Relaxed structures from a DFT study of these cases:
- an O vacancy with added N near the interface of amorphous Al2O3 on amorphous InGaZn4O7
- an O vacancy near the interface of amorphous Al2O3 on amorphous InGaZn4O7

They can include metastable forms and reference structures, such as a clean host or a free molecule. Learned potentials proposed many of the starting structures, and made any amorphous part.

A periodic cell (Al52Ga11In11NO154Zn44, charge +1), relaxed in HSE06:
273
Lattice="11 0 0 0 11 0 0 0 25.5228" pbc="T T T"
Al 3.604 1.329 0.03
Zn 0.383 0.988 0.127
Al 0.134 4.41 0.093
O 5.55 3.74 0.206
O 8.607 7.946 0.221
Ga 6.662 0.596 0.486
Zn 3.598 4.052 0.463
Zn 10.555 8.043 0.495
Zn 5.194 8.785 0.455
O 6.986 9.815 0.567
In 7.747 5.94 0.689
O 3.282 8.761 0.678
O 3.206 5.724 1.26
Zn 8.717 2.312 1.436
O 6.123 7.265 1.44
O 3.912 1.972 1.663
O 0.443 4.384 1.806
O 10.467 1.516 1.852
O 0.8 7.648 2.003
O 6.926 1.397 2.107
O 7.873 4.025 2.051
In 7.789 8.545 2.135
In 5.856 3.243 2.333
Zn 1.534 5.855 2.379
Zn 4.58 6.582 2.393
Zn 2.364 8.877 2.497
O 8.744 6.654 2.588
Zn 10.786 10.942 2.93
Ga 3.07 0.98 3.03
Zn 0.453 2.869 3.027
O 9.556 9.411 3.006
O 1.74 10.675 2.964
O 4.892 4.9 3.316
Zn 10.496 7.698 3.521
O 3.808 7.961 3.568
In 8.877 4.895 3.706
O 6.966 9.62 3.668
O 4.459 0.075 3.803
O 2.231 2.443 3.838
Zn 6.382 0.671 3.867
O 1.995 5.542 4.344
O 5.696 2.56 4.363
Zn 5.261 9.009 4.436
O 10.309 3.576 4.482
In 3.407 3.921 4.64
Ga 8.658 10.002 4.646
O 0.922 8.38 4.838
O 10.299 0.151 4.878
Zn 5.733 5.754 4.892
Zn 2.629 7.364 5.045
O 9.931 6.372 5.074
O 7.559 5.054 5.334
Zn 1.009 10.289 5.35
O 7.684 0.398 5.428
O 6.352 7.414 5.567
Zn 4.282 0.552 5.681
In 0.428 4.91 5.66
O 8.914 8.671 5.881
Ga 8.118 6.904 5.962
Zn 9.387 1.397 6.097
O 4.635 4.635 6.09
O 2.448 0.277 6.194
In 6.477 3.236 6.21
O 5.01 9.768 6.208
O 1.799 3.632 6.639
In 10.757 7.943 6.595
O 3.269 7.729 6.823
Zn 6.583 10.795 6.939
O 5.384 1.477 7.016
Zn 1.526 1.702 7
O 8.226 2.493 7.172
Zn 5.357 8.147 7.245
O 0.579 6.176 7.404
O 0.794 9.507 7.415
Zn 2.895 9.622 7.399
O 10.733 1.469 7.635
O 8.727 6.901 7.769
Zn 4.683 5.117 7.985
O 6.255 4.048 8.201
Zn 2.342 6.817 8.221
O 6.732 9.6 8.439
Ga 1.961 3.866 8.502
O 5.597 6.754 8.543
Zn 4.246 1.221 8.576
Zn 9.745 2.882 8.582
Zn 0.09 10.812 8.65
Zn 7.027 2.397 8.831
O 2.563 2.156 8.879
Zn 7.306 5.637 8.862
Zn 10.237 5.737 8.939
O 3.858 10.335 8.939
O 3.108 5.138 9.113
In 8.328 8.523 9.158
O 0.391 4.028 9.405
O 8.785 4.476 9.365
O 9.524 10.131 9.679
O 2.361 7.759 9.844
O 5.704 1.413 9.928
O 8.586 2.047 10.091
Zn 5.697 10.25 10.093
O 10.459 7.133 10.261
O 1.189 10.968 10.262
O 7.535 7.1 10.43
Zn 5.528 7.288 10.4
In 2.858 9.62 10.691
Ga 8.583 0.369 10.815
In 2.161 1.701 10.963
Ga 8.433 3.684 11.121
Ga 1.099 7.268 11.051
Zn 3.477 5.104 11.217
O 4.764 8.849 11.25
O 7.198 10.366 11.345
Ga 5.415 2.467 11.394
O 6.613 3.888 11.361
Zn 0.409 4.405 11.375
Zn 10.799 9.977 11.403
O 3.716 3.183 11.507
Zn 8.995 6.953 11.724
O 3.489 0.325 11.818
O 9.61 4.941 11.849
O 4.946 6.141 11.939
O 1.713 5.772 12.038
O 1.203 8.81 12.042
O 0.735 2.657 12.138
O 9.793 0.417 12.177
O 9.405 8.643 12.655
Zn 6.472 5.302 12.769
O 8.47 2.635 12.893
Zn 4.735 7.843 12.977
Zn 7.749 9.583 13.022
O 5.637 1.625 13.133
Ga 10.199 1.973 13.112
Al 4.119 0.534 13.419
O 7.998 6.228 13.617
Zn 0.024 8.567 13.683
Zn 9.668 5.283 13.794
O 3.01 7.531 13.871
Zn 4.315 3.254 14.045
Al 2.012 6.071 14.004
Ga 7.119 2.422 14.109
Zn 1.575 2.694 14.124
O 6.328 8.309 14.125
O 2.741 4.438 14.216
O 0.235 6.66 14.232
O 3.194 1.665 14.291
O 6.191 4.065 14.33
O 4.223 9.986 14.34
O 0.205 1.249 14.412
O 10.551 3.734 14.375
O 7.207 10.613 14.619
O 1.236 9.614 14.839
Al 2.856 8.915 14.931
Al 7.569 7.306 14.967
Al 5.78 9.746 15.259
Al 0.369 10.995 15.539
O 7.778 1.875 15.77
O 9.022 7.838 15.843
Al 8.119 0.171 15.98
Al 5.899 4.759 16.043
O 4.37 5.696 15.998
O 1.841 6.003 15.992
Al 0.204 6.691 16.049
O 9.716 10.431 15.962
O 4.595 3.242 16.143
Al 10.759 3.775 16.089
Al 2.979 4.437 16.112
O 1.499 3.264 16.235
O 6.865 6.35 16.256
O 5.318 0.151 16.563
O 10.089 5.419 16.567
O 3.185 8.391 16.574
O 6.318 8.883 16.724
O 0.932 0.514 17.039
O 7.38 4.138 16.976
Al 9.736 8.963 16.95
Al 4.842 1.779 17.091
O 0.326 8.169 17.06
O 9.852 2.864 17.217
Al 3.51 6.493 17.377
Al 1.622 1.986 17.473
Al 7.957 2.534 17.516
Al 8.499 5.399 17.489
O 7.719 10.991 17.724
Al 6.406 7.455 17.803
Al 1.918 8.623 17.798
O 3.286 1.547 17.935
O 3.097 4.715 17.902
Al 6.063 10.226 17.983
O 6.143 2.337 18.218
O 5.009 6.567 18.438
O 7.758 6.604 18.585
O 2.424 7.183 18.617
O 9.482 9.426 18.65
O 2.209 10.001 18.806
O 1.094 2.929 18.867
O 8.801 1.89 19.065
Al 10.192 3.08 19.053
O 9.155 4.576 19.056
O 5.962 8.81 19.126
Al 8.922 0.128 19.207
Al 3.314 0.313 19.199
O 5.067 0.122 19.31
Al 2.466 4.118 19.384
Al 5.686 3.123 19.705
O 6.417 4.702 20.041
Al 9.999 8.497 20.039
O 1.193 5.258 20.051
Al 8.185 5.623 20.118
Al 5.203 5.97 20.08
O 0.724 8.371 20.142
O 10.687 0.225 20.241
O 3.881 3.131 20.161
Al 2.032 6.934 20.318
Al 1.188 10.107 20.383
O 9.351 6.982 20.451
O 7.726 10.854 20.529
O 3.591 5.632 20.645
Al 5.001 8.663 20.613
O 2.479 0.355 20.754
Al 6.075 0.365 20.822
O 10.584 3.033 20.881
O 3.267 8.316 21.024
O 5.88 2.088 21.134
O 5.738 7.172 21.308
Al 0.571 4.383 21.407
Al 10.75 1.435 21.594
O 9.439 9.217 21.583
O 5.287 10.023 21.67
Al 4.286 2.616 21.88
O 8.208 5.621 21.974
Al 8.949 7.355 22.139
O 2.15 3.875 22.223
O 1.817 6.557 22.197
Al 8.386 10.56 22.187
O 0.984 9.973 22.31
Al 3.313 5.325 22.392
Al 2.368 0.249 22.528
O 9.24 1.183 22.473
O 3.948 1.127 22.785
O 1.12 1.552 22.789
O 10.64 4.931 22.773
Al 2.801 8.088 22.75
O 4.694 4.099 22.853
O 6.849 0.386 23.008
O 7.61 7.933 23.079
Al 5.941 7.24 23.172
O 10.391 7.573 23.17
Al 8.911 4.715 23.272
Al 10.59 9.35 23.314
O 4.051 6.79 23.372
Al 5.081 10.582 23.395
O 7.597 3.462 23.514
O 3.218 9.791 23.489
Al 7.953 1.716 23.562
Al 0.607 6.335 23.621
Al 1.584 3.094 23.784
O 8.961 10.009 23.84
Al 6.015 4.235 24.089
O 5.723 8.895 24.092
O 6.441 5.908 24.303
O 1.755 7.812 24.28
O 1.585 4.966 24.523
Al 7.714 8.969 24.556
O 3.005 2.745 24.756
O 0.202 2.791 24.903
Al 2.122 9.54 25.028
O 0.282 9.696 25.032
O 5.053 0.433 25.086
N 9.361 5.125 25.076
O 10.517 6.093 25.234
O 8.083 1.5 25.277
Zn 3.073 6.797 25.252
O 2.213 0.274 25.517

A periodic cell (Al52Ga11In11NO154Zn44, charge +1), relaxed in HSE06:
273
Lattice="11 0 0 0 11 0 0 0 25.5228" pbc="T T T"
O 2.232 0.275 0.014
Al 3.618 1.337 0.048
Zn 0.423 0.989 0.116
O 5.559 3.772 0.195
O 8.644 7.911 0.213
Zn 3.617 4.143 0.327
Al 10.786 4.25 0.393
Zn 5.195 8.78 0.441
Ga 6.663 0.562 0.484
Zn 10.586 8.024 0.474
O 7.012 9.788 0.578
In 7.715 5.946 0.671
O 3.288 8.757 0.68
O 3.121 5.718 1.257
O 6.099 7.256 1.431
Zn 8.668 2.207 1.515
O 3.949 1.937 1.685
O 10.474 1.511 1.842
O 7.893 3.976 2.041
O 0.782 7.616 2.004
O 6.905 1.364 2.115
O 0.19 4.394 2.057
In 7.793 8.515 2.139
In 5.827 3.224 2.308
Zn 1.497 5.822 2.41
Zn 4.538 6.567 2.365
Zn 2.367 8.847 2.487
O 8.703 6.611 2.576
O 1.749 10.65 2.928
Zn 10.812 10.89 2.89
Ga 3.08 0.948 3.027
O 9.562 9.392 2.981
Zn 0.408 2.765 3.178
O 4.879 4.891 3.285
Zn 10.49 7.684 3.536
O 3.796 7.935 3.573
In 8.913 4.845 3.695
O 6.969 9.61 3.656
O 4.45 0.045 3.826
O 2.228 2.407 3.844
Zn 6.354 0.661 3.885
O 5.66 2.567 4.353
O 1.986 5.498 4.353
Zn 5.272 8.977 4.432
O 10.238 3.439 4.631
In 3.427 3.887 4.63
Ga 8.66 10.014 4.62
O 10.303 0.162 4.831
Zn 5.735 5.736 4.851
O 0.908 8.36 4.852
O 9.959 6.306 5.033
Zn 2.615 7.345 5.049
O 7.562 5.045 5.305
O 7.698 0.418 5.397
Zn 0.962 10.266 5.386
O 6.335 7.392 5.552
Zn 4.261 0.495 5.711
In 0.427 4.862 5.682
O 8.926 8.625 5.788
Ga 8.101 6.884 5.931
Zn 9.418 1.51 5.996
O 4.641 4.636 6.077
O 2.427 0.234 6.216
In 6.464 3.229 6.204
O 5.063 9.754 6.2
O 1.822 3.61 6.645
In 10.73 7.901 6.606
O 3.251 7.735 6.826
Zn 6.616 10.806 6.928
O 5.377 1.467 7.008
Zn 1.539 1.685 7.022
O 8.208 2.481 7.162
Zn 5.345 8.147 7.24
O 0.578 6.147 7.409
O 0.737 9.492 7.419
Zn 2.83 9.597 7.443
O 10.725 1.477 7.604
O 8.747 6.918 7.734
Zn 4.684 5.121 7.972
O 6.251 4.048 8.197
Zn 2.34 6.798 8.223
O 6.757 9.621 8.442
Ga 1.969 3.854 8.511
O 5.601 6.758 8.534
Zn 4.249 1.205 8.576
Zn 9.731 2.869 8.568
Zn 0.057 10.829 8.644
Zn 7.019 2.39 8.825
O 2.567 2.143 8.881
Zn 7.305 5.632 8.859
O 3.853 10.32 8.935
Zn 10.247 5.72 8.952
O 3.114 5.134 9.11
In 8.337 8.519 9.158
O 0.397 4.014 9.412
O 8.786 4.473 9.353
O 9.517 10.134 9.69
O 2.344 7.766 9.831
O 5.7 1.409 9.93
O 8.58 2.046 10.088
Zn 5.705 10.243 10.092
O 1.185 10.969 10.246
O 10.451 7.134 10.255
O 7.537 7.092 10.417
Zn 5.528 7.282 10.398
In 2.857 9.618 10.697
Ga 8.575 0.373 10.827
In 2.155 1.696 10.966
Ga 1.092 7.27 11.048
Ga 8.43 3.681 11.119
Zn 3.475 5.1 11.229
O 4.764 8.844 11.246
Ga 5.41 2.466 11.395
O 6.611 3.888 11.359
Zn 0.41 4.4 11.383
Zn 10.799 9.984 11.399
O 7.19 10.374 11.361
O 3.71 3.178 11.495
Zn 8.989 6.954 11.727
O 3.48 0.32 11.825
O 9.606 4.939 11.844
O 4.946 6.141 11.938
O 1.709 5.776 12.035
O 1.2 8.813 12.037
O 0.737 2.656 12.147
O 9.798 0.425 12.178
O 9.401 8.648 12.649
Zn 6.468 5.299 12.774
O 8.467 2.635 12.893
Zn 4.73 7.843 12.981
Zn 7.743 9.578 13.031
O 5.633 1.627 13.134
Ga 10.197 1.978 13.122
Al 4.115 0.532 13.426
O 7.994 6.231 13.618
Zn 0.021 8.577 13.682
Zn 9.665 5.285 13.794
O 3.005 7.533 13.875
Al 2.003 6.073 14.011
Ga 7.117 2.422 14.112
Zn 1.577 2.692 14.133
Zn 4.316 3.252 14.069
O 6.325 8.309 14.126
O 2.744 4.441 14.217
O 0.222 6.669 14.223
O 3.195 1.665 14.299
O 6.188 4.067 14.336
O 4.218 9.984 14.347
O 0.204 1.25 14.42
O 10.547 3.735 14.376
O 7.203 10.611 14.626
O 1.232 9.616 14.843
Al 2.851 8.912 14.945
Al 7.563 7.305 14.976
Al 5.774 9.745 15.266
Al 0.366 10.996 15.55
O 7.779 1.876 15.771
O 9.022 7.838 15.844
Al 8.116 0.171 15.986
O 4.365 5.706 16.013
O 1.819 5.998 15.975
Al 0.189 6.7 16.043
O 9.712 10.43 15.969
Al 10.76 3.782 16.09
Al 2.967 4.454 16.12
Al 5.895 4.763 16.052
O 1.498 3.267 16.241
O 4.596 3.251 16.158
O 6.855 6.353 16.263
O 5.317 0.158 16.568
O 10.083 5.422 16.563
O 3.176 8.389 16.588
O 6.304 8.879 16.729
O 0.923 0.523 17.05
O 7.381 4.14 16.976
Al 9.73 8.963 16.96
Al 4.844 1.787 17.106
O 0.321 8.172 17.066
O 9.852 2.869 17.218
Al 3.527 6.498 17.406
Al 1.621 1.992 17.485
Al 7.956 2.535 17.515
Al 8.502 5.397 17.493
O 7.714 10.989 17.727
Al 6.404 7.455 17.825
Al 1.911 8.623 17.82
O 3.285 1.552 17.94
O 3.084 4.731 17.909
Al 6.059 10.23 17.985
O 6.155 2.342 18.225
O 5.012 6.563 18.482
O 7.771 6.607 18.581
O 2.427 7.181 18.627
O 9.471 9.428 18.659
O 2.218 10.014 18.812
O 1.093 2.931 18.883
O 8.798 1.885 19.061
Al 10.187 3.075 19.051
O 9.156 4.576 19.061
O 5.979 8.819 19.127
Al 8.915 0.126 19.212
Al 3.314 0.328 19.214
O 5.069 0.13 19.319
Al 2.479 4.129 19.4
Al 5.709 3.134 19.716
Al 10 8.507 20.05
O 3.912 3.154 20.122
O 6.428 4.719 20.07
O 1.186 5.256 20.052
Al 8.185 5.627 20.12
Al 5.175 5.961 20.14
O 0.723 8.386 20.111
O 10.68 0.215 20.262
Al 2.047 6.931 20.326
Al 1.195 10.109 20.385
O 9.334 7 20.462
Al 5.018 8.675 20.61
O 7.733 10.854 20.55
O 3.571 5.638 20.735
O 2.454 0.392 20.761
Al 6.078 0.384 20.833
O 10.551 3.009 20.885
O 3.283 8.36 20.997
O 5.871 2.104 21.151
O 5.763 7.189 21.309
Al 0.595 4.32 21.374
Al 10.743 1.42 21.613
O 9.472 9.207 21.62
O 5.298 10.035 21.674
Al 4.236 2.664 21.868
O 8.288 5.585 21.987
O 2.185 3.75 22.106
O 1.783 6.657 22.142
Al 8.964 7.336 22.163
Al 8.393 10.55 22.205
O 1.008 9.952 22.316
Al 2.365 0.274 22.54
O 9.24 1.179 22.502
Al 3.212 5.332 22.548
Al 2.8 8.141 22.72
O 3.94 1.154 22.777
O 10.753 4.837 22.824
O 1.077 1.543 22.865
O 4.688 4.112 22.878
O 6.852 0.387 23.021
O 7.618 7.92 23.081
Al 5.928 7.268 23.169
O 10.383 7.526 23.239
Al 8.988 4.656 23.253
Al 10.603 9.325 23.321
O 4.071 6.888 23.358
Al 5.081 10.598 23.392
O 7.628 3.459 23.526
O 3.233 9.824 23.495
Al 7.944 1.706 23.577
Al 0.688 6.324 23.595
Al 1.624 3.159 23.766
O 8.97 9.996 23.856
Al 6.034 4.245 24.063
O 5.754 8.922 24.097
O 2.08 5.124 24.151
O 6.444 5.921 24.304
O 1.753 7.851 24.27
Al 7.729 8.95 24.56
O 3.005 2.736 24.768
O 0.323 2.902 24.998
Al 2.135 9.546 25.027
O 0.29 9.715 25.043
O 5.06 0.436 25.087
N 9.365 5.108 25.066
O 10.675 5.913 25.229
Zn 3.089 6.796 25.203
O 8.085 1.486 25.293

A periodic cell (Al52Ga11In11NO154Zn44, net moment 1 μB), relaxed in HSE06:
273
Lattice="11 0 0 0 11 0 0 0 25.5228" pbc="T T T"
Al 3.62 1.346 0.04
Zn 3.585 4.391 0.031
Zn 0.551 1.309 0.205
O 5.539 3.899 0.172
O 8.564 7.781 0.174
Al 10.743 4.538 0.388
Zn 2.23 6.97 0.354
Zn 10.518 7.904 0.417
Zn 5.09 8.634 0.36
Ga 6.64 0.497 0.494
O 6.991 9.728 0.565
In 7.546 5.846 0.657
O 3.201 8.832 0.762
O 3.005 5.616 1.411
O 6.019 7.202 1.422
Zn 8.62 2.259 1.464
O 3.959 1.862 1.696
O 10.442 1.544 1.847
O 6.86 1.344 2.107
O 7.787 3.938 2.117
O 0.875 7.591 2.077
In 7.758 8.461 2.107
O 10.933 4.46 2.16
In 5.729 3.192 2.271
Zn 4.466 6.521 2.377
Zn 1.4 5.707 2.596
O 8.674 6.605 2.588
Zn 2.368 8.898 2.609
Zn 10.746 10.886 2.821
O 9.543 9.366 2.946
O 1.696 10.68 3.028
Ga 3.065 0.953 3.054
Zn 0.352 2.774 3.189
O 4.879 4.875 3.308
Zn 10.475 7.677 3.519
O 3.798 7.91 3.617
O 6.961 9.576 3.636
In 8.947 4.82 3.653
O 4.412 0.006 3.846
O 2.195 2.434 3.818
Zn 6.313 0.633 3.859
O 5.534 2.539 4.372
Zn 5.289 8.94 4.442
O 1.983 5.456 4.463
In 3.461 3.845 4.644
Ga 8.645 10.002 4.592
O 10.215 3.38 4.711
O 10.279 0.15 4.799
Zn 5.76 5.716 4.836
O 0.919 8.362 4.849
O 9.977 6.284 5.038
Zn 2.613 7.315 5.081
O 7.583 5.017 5.293
Zn 0.993 10.297 5.267
O 7.676 0.418 5.354
O 6.343 7.366 5.565
Zn 4.267 0.475 5.729
In 0.403 4.821 5.745
O 8.927 8.61 5.765
Zn 9.427 1.552 5.933
Ga 8.118 6.856 5.91
O 4.652 4.639 6.094
O 2.418 0.226 6.216
In 6.451 3.22 6.191
O 5.09 9.742 6.202
In 10.741 7.912 6.584
O 1.82 3.584 6.688
O 3.247 7.732 6.852
Zn 6.637 10.805 6.913
O 5.379 1.457 7.029
Zn 1.528 1.664 7.042
O 8.188 2.45 7.149
Zn 5.331 8.133 7.236
O 0.57 6.155 7.43
O 0.73 9.482 7.441
Zn 2.782 9.59 7.452
O 10.709 1.474 7.602
O 8.739 6.909 7.729
Zn 4.692 5.118 7.98
O 6.261 4.043 8.201
Zn 2.334 6.786 8.242
Ga 1.979 3.837 8.542
O 5.606 6.759 8.543
O 6.772 9.648 8.452
Zn 4.242 1.183 8.585
Zn 9.706 2.858 8.553
Zn 0.043 10.826 8.642
Zn 6.997 2.364 8.808
Zn 7.316 5.629 8.841
O 2.567 2.123 8.909
O 3.843 10.301 8.93
Zn 10.258 5.72 8.966
O 3.125 5.125 9.126
In 8.335 8.513 9.138
O 8.798 4.469 9.349
O 0.406 4.013 9.434
O 9.513 10.124 9.698
O 5.689 1.405 9.941
O 2.355 7.748 9.856
O 8.565 2.043 10.082
Zn 5.71 10.242 10.095
O 1.178 10.962 10.25
O 10.459 7.126 10.278
O 7.546 7.094 10.416
Zn 5.538 7.279 10.405
In 2.855 9.614 10.696
Ga 8.574 0.371 10.824
In 2.145 1.688 10.985
Ga 8.429 3.679 11.113
Ga 1.098 7.265 11.071
Zn 3.478 5.103 11.241
O 4.768 8.845 11.245
Ga 5.408 2.471 11.4
O 6.611 3.891 11.364
Zn 0.411 4.402 11.398
Zn 10.792 9.971 11.399
O 7.185 10.387 11.373
O 3.708 3.18 11.509
Zn 8.99 6.96 11.734
O 3.479 0.315 11.827
O 9.602 4.933 11.852
O 4.951 6.145 11.95
O 1.206 8.815 12.049
O 1.715 5.773 12.056
O 9.802 0.428 12.169
O 0.733 2.656 12.161
O 9.413 8.655 12.656
Zn 6.475 5.298 12.783
O 8.464 2.633 12.895
Zn 4.736 7.854 12.984
Zn 7.754 9.588 13.032
O 5.63 1.631 13.138
Ga 10.192 1.974 13.127
Al 4.115 0.538 13.425
O 8.002 6.242 13.616
Zn 0.029 8.586 13.698
Zn 9.669 5.289 13.803
O 3.013 7.541 13.887
Al 2.014 6.078 14.036
Ga 7.117 2.42 14.118
Zn 4.309 3.257 14.079
O 6.345 8.335 14.106
Zn 1.565 2.697 14.154
O 2.73 4.437 14.235
O 0.231 6.676 14.238
O 3.186 1.667 14.291
O 6.186 4.066 14.34
O 4.228 9.992 14.345
O 0.192 1.253 14.43
O 10.545 3.742 14.396
O 7.216 10.645 14.615
O 1.242 9.637 14.849
Al 7.567 7.321 14.974
Al 2.858 8.927 14.952
Al 5.793 9.769 15.255
Al 0.368 0.008 15.568
O 7.798 1.891 15.772
O 9.033 7.834 15.848
Al 8.126 0.184 15.99
O 4.345 5.693 16.008
O 1.829 6.014 15.994
O 9.714 10.427 15.967
Al 10.764 3.784 16.112
Al 2.966 4.44 16.146
Al 5.893 4.779 16.055
Al 0.196 6.714 16.06
O 4.59 3.248 16.161
O 6.809 6.378 16.228
O 1.495 3.265 16.263
O 5.329 0.169 16.558
O 10.104 5.428 16.584
O 3.178 8.414 16.595
O 6.356 8.905 16.7
O 7.394 4.162 16.973
Al 9.727 8.967 16.97
O 0.906 0.549 17.068
Al 4.839 1.788 17.114
O 0.327 8.193 17.07
O 9.849 2.885 17.244
Al 3.501 6.497 17.398
Al 1.617 2.009 17.533
Al 7.961 2.545 17.523
Al 8.543 5.376 17.53
O 7.731 0.011 17.731
Al 6.41 7.462 17.789
Al 1.917 8.651 17.834
O 3.284 1.539 17.942
O 3.07 4.731 17.928
Al 6.075 10.249 17.976
O 6.167 2.344 18.206
O 5.013 6.567 18.431
O 7.774 6.605 18.556
O 2.411 7.194 18.623
O 9.479 9.438 18.667
O 2.213 10.037 18.835
O 1.091 2.948 18.926
O 8.788 1.904 19.082
Al 10.193 3.081 19.096
O 9.163 4.583 19.087
O 5.974 8.826 19.075
Al 8.934 0.144 19.236
Al 3.322 0.342 19.246
O 5.082 0.137 19.321
Al 2.513 4.189 19.478
Al 5.735 3.106 19.718
O 6.443 4.702 20.042
O 3.941 3.114 20.1
O 1.141 5.289 20.065
Al 8.173 5.638 20.132
Al 5.183 5.941 20.072
O 0.725 8.413 20.14
Al 10 8.516 20.062
O 10.668 0.251 20.261
Al 2.024 6.957 20.33
Al 1.178 10.144 20.417
O 9.321 7.011 20.456
O 3.566 5.583 20.635
Al 5.032 8.651 20.564
O 7.752 10.818 20.557
O 2.439 0.421 20.782
Al 6.099 0.353 20.854
O 10.527 3.026 20.936
O 3.302 8.343 20.97
O 5.9 2.075 21.142
O 5.843 7.167 21.182
Al 0.586 4.345 21.408
O 9.514 9.194 21.643
Al 10.744 1.425 21.663
O 5.297 9.993 21.654
Al 4.251 2.639 21.844
O 2.199 3.753 22.04
O 8.352 5.554 21.992
O 1.824 6.64 22.131
Al 9.013 7.305 22.178
Al 8.403 10.496 22.224
O 0.945 10.071 22.353
O 9.236 1.135 22.527
Al 3.282 5.34 22.504
Al 2.347 0.318 22.572
Al 2.957 8.071 22.737
O 3.957 1.146 22.757
O 4.715 4.083 22.817
O 1.069 1.616 22.922
O 10.79 4.815 22.926
O 6.839 0.33 22.996
O 7.623 7.937 23.004
O 4.191 6.84 23.146
Al 5.955 7.23 23.07
Al 8.97 4.58 23.272
O 10.424 7.49 23.263
O 7.567 3.384 23.412
Al 10.611 9.306 23.362
Al 5.064 10.57 23.377
O 3.248 9.845 23.477
Al 7.905 1.658 23.559
Al 0.804 6.344 23.638
Al 1.661 3.253 23.768
O 8.96 9.95 23.887
Al 6.045 4.236 23.998
O 2.27 5.086 24.081
O 5.746 8.877 24.077
O 6.475 5.907 24.197
O 1.919 7.863 24.213
Al 7.694 8.893 24.544
O 3.04 2.736 24.751
Al 2.118 9.569 24.995
O 5.046 0.416 25.073
O 0.425 3.136 25.107
N 9.065 4.792 25.14
O 0.295 9.542 25.072
O 8.02 1.479 25.283
O 0.306 6.126 25.403
O 2.18 0.316 25.496
